Relaxed crystal structures

Ba3Nb8O21 (P63/mcm), relaxed in r2SCAN:
{"group": "P6_3/mcm", "cell": {"a": 9.283, "c": 11.879}, "sites": [["Ba", "6g", 0.5977, 0, 0.25], ["Nb", "4d", "1/3", "2/3", 0], ["Nb", "12k", 0.25, 0, 0.092], ["O", "6g", 0.2052, 0, 0.25], ["O", "12k", 0.7981, 0, 0.0761], ["O", "24l", 0.4824, 0.1689, 0.1005]]}

Ba2Nb3O7 (P4/mmm), relaxed in r2SCAN:
{"group": "P4/mmm", "cell": {"a": 4.138, "c": 28.645}, "sites": [["Ba", "2g", 0, 0, 0.0712], ["Ba", "2g", 0, 0, 0.2139], ["Ba", "2g", 0, 0, 0.3573], ["Nb", "1c", 0.5, 0.5, 0], ["Nb", "2h", 0.5, 0.5, 0.1423], ["Nb", "2h", 0.5, 0.5, 0.2849], ["Nb", "2h", 0.5, 0.5, 0.4297], ["Nb", "2e", 0, 0.5, 0.5], ["O", "2f", 0, 0.5, 0], ["O", "2h", 0.5, 0.5, 0.0709], ["O", "4i", 0, 0.5, 0.1424], ["O", "2h", 0.5, 0.5, 0.2139], ["O", "4i", 0, 0.5, 0.2842], ["O", "2h", 0.5, 0.5, 0.3541], ["O", "4i", 0, 0.5, 0.4259], ["O", "1b", 0, 0, 0.5]]}

Ba4Nb7O15 (P4/mmm), relaxed in r2SCAN:
{"group": "P4/mmm", "cell": {"a": 4.149, "c": 20.467}, "sites": [["Ba", "2g", 0, 0, 0.0994], ["Ba", "2g", 0, 0, 0.3005], ["Nb", "1c", 0.5, 0.5, 0], ["Nb", "2h", 0.5, 0.5, 0.1991], ["Nb", "2h", 0.5, 0.5, 0.4017], ["Nb", "2e", 0, 0.5, 0.5], ["O", "2f", 0, 0.5, 0], ["O", "2h", 0.5, 0.5, 0.1003], ["O", "4i", 0, 0.5, 0.1983], ["O", "2h", 0.5, 0.5, 0.2961], ["O", "4i", 0, 0.5, 0.3964], ["O", "1b", 0, 0, 0.5]]}

BaNb2O5 (Pmma), relaxed in r2SCAN:
{"group": "Pmma", "cell": {"a": 5.883, "b": 3.973, "c": 8.809}, "sites": [["Ba", "2f", 0.25, 0.5, 0.6733], ["Nb", "2e", 0.25, 0, 0.0018], ["Nb", "2e", 0.25, 0, 0.3362], ["O", "4i", -0.0052, 0, 0.1748], ["O", "2c", 0, 0, 0.5], ["O", "2f", 0.25, 0.5, 0.994], ["O", "2f", 0.25, 0.5, 0.3434]]}

BaNb4O10 (Pmm2), relaxed in r2SCAN:
{"group": "Pmm2", "cell": {"a": 5.948, "b": 3.887, "c": 8.694}, "sites": [["Ba", "1b", 0, 0.5, 0.673], ["Nb", "1a", 0, 0, 1.0087], ["Nb", "1a", 0, 0, 0.3238], ["Nb", "1c", 0.5, 0, 0.0139], ["Nb", "1c", 0.5, 0, 0.6346], ["O", "2e", 0.2524, 0, 0.1752], ["O", "2e", 0.2681, 0, 0.8377], ["O", "2e", 0.2426, 0, 0.5115], ["O", "1b", 0, 0.5, 0.9869], ["O", "1b", 0, 0.5, 0.3538], ["O", "1d", 0.5, 0.5, 0.0226], ["O", "1d", 0.5, 0.5, 0.6629]]}

BaNb2O5 (Pmma), relaxed in r2SCAN:
{"group": "Pmma", "cell": {"a": 11.777, "b": 3.97, "c": 8.806}, "sites": [["Ba", "2b", 0, 0.5, 0], ["Ba", "2f", 0.25, 0.5, 0.34], ["Nb", "4i", -0.0009, 0, 0.3355], ["Nb", "2e", 0.25, 0, 0.0056], ["Nb", "2e", 0.25, 0, 0.6704], ["O", "4i", 0.1269, 0, 0.1663], ["O", "4i", 0.1291, 0, 0.4948], ["O", "4i", 0.1214, 0, 0.8419], ["O", "4j", 0.0054, 0.5, 0.3266], ["O", "2f", 0.25, 0.5, 0.0093], ["O", "2f", 0.25, 0.5, 0.6628]]}

Ba5Nb8O18 (P4/mmm), relaxed in r2SCAN:
{"group": "P4/mmm", "cell": {"a": 4.145, "c": 24.518}, "sites": [["Ba", "1a", 0, 0, 0], ["Ba", "2g", 0, 0, 0.1663], ["Ba", "2g", 0, 0, 0.3337], ["Nb", "2h", 0.5, 0.5, 0.0827], ["Nb", "2h", 0.5, 0.5, 0.2494], ["Nb", "2h", 0.5, 0.5, 0.4181], ["Nb", "2e", 0, 0.5, 0.5], ["O", "1c", 0.5, 0.5, 0], ["O", "4i", 0, 0.5, 0.083], ["O", "2h", 0.5, 0.5, 0.1664], ["O", "4i", 0, 0.5, 0.2483], ["O", "2h", 0.5, 0.5, 0.3298], ["O", "4i", 0, 0.5, 0.4134], ["O", "1b", 0, 0, 0.5]]}

Ba5Nb8O18 (P4/mmm), relaxed in r2SCAN:
{"group": "P4/mmm", "cell": {"a": 4.141, "c": 49.138}, "sites": [["Ba", "2g", 0, 0, 0.0422], ["Ba", "2g", 0, 0, 0.2085], ["Ba", "2g", 0, 0, 0.2924], ["Ba", "2g", 0, 0, 0.3754], ["Ba", "2g", 0, 0, 0.4584], ["Nb", "1c", 0.5, 0.5, 0], ["Nb", "2h", 0.5, 0.5, 0.0845], ["Nb", "4i", 0, 0.5, 0.1254], ["Nb", "2h", 0.5, 0.5, 0.1664], ["Nb", "2h", 0.5, 0.5, 0.2509], ["Nb", "2h", 0.5, 0.5, 0.334], ["Nb", "2h", 0.5, 0.5, 0.4169], ["Nb", "1d", 0.5, 0.5, 0.5], ["O", "2f", 0, 0.5, 0], ["O", "2h", 0.5, 0.5, 0.0403], ["O", "4i", 0, 0.5, 0.0822], ["O", "2g", 0, 0, 0.1254], ["O", "4i", 0, 0.5, 0.1686], ["O", "2h", 0.5, 0.5, 0.2104], ["O", "4i", 0, 0.5, 0.2512], ["O", "2h", 0.5, 0.5, 0.2922], ["O", "4i", 0, 0.5, 0.334], ["O", "2h", 0.5, 0.5, 0.3756], ["O", "4i", 0, 0.5, 0.417], ["O", "2h", 0.5, 0.5, 0.4584], ["O", "2e", 0, 0.5, 0.5]]}
